Relaxed crystal structures

Ca6N3HI2 (P-3m1), relaxed in HSE06:
{"group": "P-3m1", "cell": {"a": 3.732, "c": 20.388}, "sites": [["Ca", "2c", 0, 0, 0.3014], ["Ca", "2d", "1/3", "2/3", 0.059], ["Ca", "2d", "1/3", "2/3", 0.5807], ["N", "1a", 0, 0, 0], ["N", "2d", "1/3", "2/3", 0.3604], ["H", "1b", 0, 0, 0.5], ["I", "2d", "1/3", "2/3", 0.8198]]}

Ca3PN (Pm-3m), relaxed in HSE06:
{"group": "Pm-3m", "cell": {"a": 4.702}, "sites": [["Ca", "3c", 0, 0.5, 0.5], ["P", "1a", 0, 0, 0], ["N", "1b", 0.5, 0.5, 0.5]]}

LiCaN (P42/mmc), relaxed in HSE06:
{"group": "P4_2/mmc", "cell": {"a": 3.772, "c": 6.428}, "sites": [["Li", "2b", 0.5, 0.5, 0], ["Ca", "2e", 0, 0, 0.25], ["N", "2c", 0, 0.5, 0]]}
